Relaxed structures: Pnma La2TiO5(100) on P4mm BaTiO3(100)

1 cell of La2TiO5(100) on 3 of BaTiO3(100), with [010] along [001]; the film is strained by +4.8% and +3.0% in the plane and −4.0% along its normal. The learned potential PET-MAD placed the film on the substrate, for up to three pairs of terminations. DFT then relaxed up to 6 Å on each side of the interface, with the rest of the substrate held and the rest of the film rigid, and the same atoms of each slab alone.

The interface (15 Ba, 16 La, 85 O and 23 Ti atoms), relaxed in r2SCAN+rVV10:
139
Lattice="0 4.0379 0 -11.9285 0 0 0 0 53.76" pbc="T T F"
Ba -11.919 0.02 7.23
Ba -7.943 0.02 7.23
Ba -3.966 0.02 7.23
O -9.947 1.968 7.185
O -5.971 1.968 7.185
O -1.995 1.968 7.185
O -7.961 1.98 9.096
O -3.985 1.98 9.096
O -0.009 1.98 9.096
Ti -9.925 2.074 9.078
Ti -5.949 2.074 9.078
Ti -1.972 2.074 9.078
O -9.943 3.969 9.088
O -5.966 3.969 9.088
O -1.99 3.969 9.088
Ba -11.925 0.014 11.135
Ba -7.949 0.014 11.135
Ba -3.973 0.014 11.135
O -9.943 1.972 11.125
O -5.966 1.972 11.125
O -1.99 1.972 11.125
O -7.952 1.974 13.096
O -3.976 1.974 13.096
O 0 1.974 13.096
Ti -9.94 2.087 13.096
Ti -5.964 2.087 13.096
Ti -1.988 2.087 13.096
O -9.94 3.953 13.096
O -5.964 3.953 13.096
O -1.988 3.953 13.096
Ba -7.952 0.013 15.084
Ba -3.976 0.013 15.084
Ba 0 0.013 15.084
O -9.94 1.974 15.084
O -5.964 1.974 15.084
O -1.988 1.974 15.084
O -7.952 1.974 17.072
O -3.976 1.974 17.072
O 0 1.974 17.072
Ti -9.94 2.087 17.072
Ti -5.964 2.087 17.072
Ti -1.988 2.087 17.072
O -9.94 3.953 17.072
O -5.964 3.953 17.072
O -1.988 3.953 17.072
Ba -7.952 0.013 19.06
Ba -3.976 0.013 19.06
Ba 0 0.013 19.06
O -9.94 1.974 19.06
O -5.964 1.974 19.06
O -1.988 1.974 19.06
O -7.942 1.96 21.038
Ti -5.943 2.097 20.986
O -2.007 3.949 21.041
O -9.927 3.95 21.043
O -4.056 1.964 21.067
O -0.021 1.976 21.074
Ti -9.884 2.091 21.083
Ti -1.932 2.093 21.076
O -5.987 3.939 21.077
Ba -11.872 0.011 23.03
Ba -3.943 0.004 23.049
O -9.829 1.982 23.001
O -2.082 1.979 22.991
Ba -7.994 0.017 23.077
O -6.052 1.953 23.133
O -11.918 1.984 24.796
Ti -5.994 2.067 24.951
O -2.038 3.991 25.029
Ti -1.79 2.065 25.051
O -5.959 3.875 25.075
O -9.93 3.954 25.074
Ti -9.926 2.117 25.196
O -4.146 1.929 25.294
O -7.896 1.716 25.564
O -1.722 1.997 26.846
O -10.373 2.032 26.884
La -3.816 0.086 26.974
La -11.776 0.095 27.434
Ti -8.025 0.786 27.455
O -6.283 0.319 27.883
O -3.895 2.117 28.282
O -7.909 2.269 28.336
O -9.514 0.216 28.522
O -2.031 0.073 28.707
O -0.15 2.128 28.987
Ti -2.039 2.12 29.06
La -5.868 2.226 29.598
La -9.784 2.221 29.972
O -2.575 2.139 30.756
O -5.311 0.194 30.898
O -7.711 2.191 31.18
O -10.529 0.182 31.277
La -3.145 0.15 32.074
La -7.135 0.171 32.519
Ti -10.937 0.274 32.998
O -0.865 0.171 33.396
O -3.301 2.155 33.433
O -10.966 2.144 33.451
O -9.266 0.14 33.903
O -5 0.12 33.883
O -6.83 2.187 33.941
Ti -4.972 2.293 34.336
La -1.172 2.187 34.814
La -9.11 2.175 35.259
O -4.563 2.202 36.057
O -1.738 0.175 36.225
O -11.233 2.19 36.385
O -8.412 0.164 36.558
La -3.866 0.186 37.352
La -11.802 0.166 37.796
Ti -8.002 0.098 38.276
O -6.142 0.165 38.671
O -7.971 2.226 38.733
O -3.705 2.221 38.709
O -9.67 0.197 39.184
O -2.005 0.215 39.156
O -0.176 2.189 39.216
Ti -2.035 2.094 39.614
La -5.84 2.186 40.09
La -9.832 2.202 40.535
O -2.439 2.174 41.335
O -5.27 0.171 41.503
O -7.724 2.187 41.662
O -10.696 0.182 41.82
La -3.198 0.159 42.679
La -7.037 0.166 43.161
Ti -10.996 0.258 43.536
O -10.989 2.158 43.855
O -3.176 2.182 44.023
O -4.991 0.16 44.342
O -0.838 0.164 44.255
O -9.348 0.166 44.526
O -6.912 2.184 44.593
Ti -4.911 2.189 44.965
La -1.13 2.189 45.445
La -9.264 2.191 45.675
O -11.201 2.187 46.626
O -4.484 2.191 46.557

The strained slab of Pnma La2TiO5(100) alone (16 La, 40 O and 8 Ti atoms), relaxed in r2SCAN+rVV10:
64
Lattice="0 4.0379 0 -11.9285 0 0 0 0 33.6" pbc="T T F"
O -1.668 0.176 6.521
O -9.277 0.157 6.711
La -3.557 0.176 7.496
La -11.633 0.184 7.625
Ti -8.263 0.153 8.106
O -6.228 0.185 8.39
O -8.114 2.215 8.65
O -3.574 2.2 8.661
O -0.085 2.208 8.888
O -9.737 0.192 9.255
O -1.922 0.207 9.337
Ti -1.88 2.114 9.611
La -5.998 2.199 9.863
La -9.819 2.212 10.51
O -5.278 0.181 11.341
O -2.201 2.183 11.329
O -7.704 2.199 11.583
O -10.545 0.194 11.738
La -3.161 0.162 12.534
La -7.151 0.183 12.979
Ti -10.953 0.286 13.458
O -0.882 0.183 13.856
O -10.982 2.156 13.911
O -3.317 2.167 13.893
O -5.016 0.132 14.344
O -9.283 0.152 14.363
O -6.846 2.199 14.402
Ti -4.988 2.305 14.796
La -1.188 2.2 15.274
La -9.126 2.187 15.719
O -4.579 2.214 16.517
O -1.754 0.187 16.685
O -11.249 2.202 16.845
O -8.428 0.176 17.018
La -3.882 0.199 17.812
La -11.818 0.178 18.256
Ti -8.018 0.111 18.737
O -6.158 0.177 19.132
O -7.987 2.238 19.193
O -3.721 2.234 19.169
O -9.686 0.209 19.644
O -2.021 0.227 19.616
O -0.193 2.201 19.676
Ti -2.051 2.106 20.074
La -5.857 2.198 20.55
La -9.848 2.214 20.995
O -2.455 2.186 21.796
O -5.286 0.183 21.963
O -7.74 2.199 22.122
O -10.712 0.194 22.28
La -3.214 0.171 23.139
La -7.053 0.178 23.621
Ti -11.012 0.27 23.996
O -11.005 2.17 24.315
O -3.192 2.194 24.484
O -0.854 0.176 24.715
O -5.008 0.172 24.802
O -9.364 0.178 24.986
O -6.928 2.196 25.054
Ti -4.927 2.201 25.425
La -1.146 2.201 25.905
La -9.28 2.203 26.136
O -4.5 2.203 27.017
O -11.217 2.199 27.086

The interface (15 Ba, 16 La, 85 O and 23 Ti atoms), relaxed in r2SCAN+rVV10:
139
Lattice="0 4.0379 0 -11.9285 0 0 0 0 53.76" pbc="T T F"
O -11.832 1.929 6.874
O -7.856 1.929 6.874
O -3.88 1.929 6.874
O -9.893 3.887 6.896
O -5.917 3.887 6.896
O -1.941 3.887 6.896
Ti -10.016 2.096 7.006
Ti -6.04 2.096 7.006
Ti -2.064 2.096 7.006
Ba -7.971 0.009 8.807
Ba -3.995 0.009 8.807
Ba -0.019 0.009 8.807
O -9.918 1.966 8.886
O -5.942 1.966 8.886
O -1.965 1.966 8.886
O -11.88 1.962 10.874
O -7.904 1.962 10.874
O -3.928 1.962 10.874
Ti -10.009 2.101 10.892
Ti -6.033 2.101 10.892
Ti -2.057 2.101 10.892
O -9.921 3.935 10.877
O -5.945 3.935 10.877
O -1.969 3.935 10.877
Ba -7.952 0.013 12.86
Ba -3.976 0.013 12.86
Ba 0 0.013 12.86
O -9.94 1.974 12.86
O -5.964 1.974 12.86
O -1.988 1.974 12.86
O -7.952 1.974 14.848
O -3.976 1.974 14.848
O 0 1.974 14.848
Ti -9.94 2.087 14.848
Ti -5.964 2.087 14.848
Ti -1.988 2.087 14.848
O -9.94 3.953 14.848
O -5.964 3.953 14.848
O -1.988 3.953 14.848
Ba -7.952 0.013 16.836
Ba -3.976 0.013 16.836
Ba 0 0.013 16.836
O -9.94 1.974 16.836
O -5.964 1.974 16.836
O -1.988 1.974 16.836
O -7.952 1.974 18.824
O -3.976 1.974 18.824
O 0 1.974 18.824
Ti -9.94 2.087 18.824
Ti -5.964 2.087 18.824
Ti -1.988 2.087 18.824
O -9.94 3.953 18.824
O -5.964 3.953 18.824
O -1.988 3.953 18.824
Ba -7.912 0.012 20.812
Ba -3.988 0.009 20.801
Ba -0.031 0.009 20.785
O -9.933 1.978 20.838
O -5.976 1.976 20.809
O -1.98 1.968 20.767
O -11.885 1.968 22.777
O -7.994 1.988 22.821
O -3.985 1.975 22.837
Ti -9.972 2.083 22.761
Ti -2.003 2.062 22.821
O -5.934 3.956 22.848
O -1.983 3.969 22.779
Ti -5.933 2.083 22.904
O -9.989 3.955 22.861
O -1.847 1.97 24.632
Ba -7.97 4.037 24.638
Ba -0.087 4.033 24.721
Ba -3.887 0.014 24.821
O -6.039 1.978 24.816
O -10.021 1.981 25.012
O -3.757 2.017 26.595
O -7.899 3.751 27.14
La -9.93 2.062 27.374
La -6.07 2.072 27.634
Ti -2.569 1.955 27.919
O -0.533 2.068 28.082
O -2.405 0.066 28.313
O -10.06 0.026 28.602
O -6.183 0.015 29.019
O -8.139 1.927 29.061
O -3.944 2.061 29.128
Ti -8.142 0.042 29.293
La -0.288 0.016 29.715
La -4.147 0.032 30.385
O -8.589 3.975 31.029
O -11.573 2.03 31.126
O -2.009 0.009 31.409
O -4.862 2.037 31.544
La -9.406 2.005 32.341
La -1.468 2.025 32.785
Ti -5.269 2.129 33.265
O -7.126 2.026 33.663
O -9.562 4.01 33.7
O -5.298 3.999 33.718
O -1.162 0.003 34.208
O -11.261 1.974 34.15
O -3.599 1.994 34.17
Ti -11.233 0.11 34.603
La -7.433 0.004 35.081
La -3.442 4.03 35.526
O -10.824 0.018 36.324
O -7.999 2.03 36.492
O -5.566 0.007 36.652
O -2.744 2.019 36.825
La -10.127 2.041 37.619
La -6.135 2.02 38.062
Ti -2.334 1.953 38.543
O -0.475 2.02 38.938
O -9.966 0.038 38.975
O -2.304 0.043 39
O -8.266 2.07 39.423
O -6.437 0.006 39.483
O -4.003 2.052 39.451
Ti -8.295 3.949 39.88
La -0.173 0.003 40.357
La -4.164 0.019 40.801
O -8.7 4.029 41.602
O -11.531 2.026 41.77
O -2.057 0.004 41.929
O -5.028 2.037 42.087
La -9.459 2.014 42.946
La -1.369 2.021 43.428
Ti -5.329 2.113 43.803
O -5.321 4.013 44.122
O -9.436 4.036 44.29
O -7.099 2.018 44.521
O -11.252 2.014 44.608
O -3.68 2.021 44.793
O -1.244 0.001 44.86
Ti -11.172 0.006 45.232
La -7.391 0.006 45.712
La -3.596 0.008 45.942
O -10.745 0.008 46.824
O -5.534 0.003 46.893
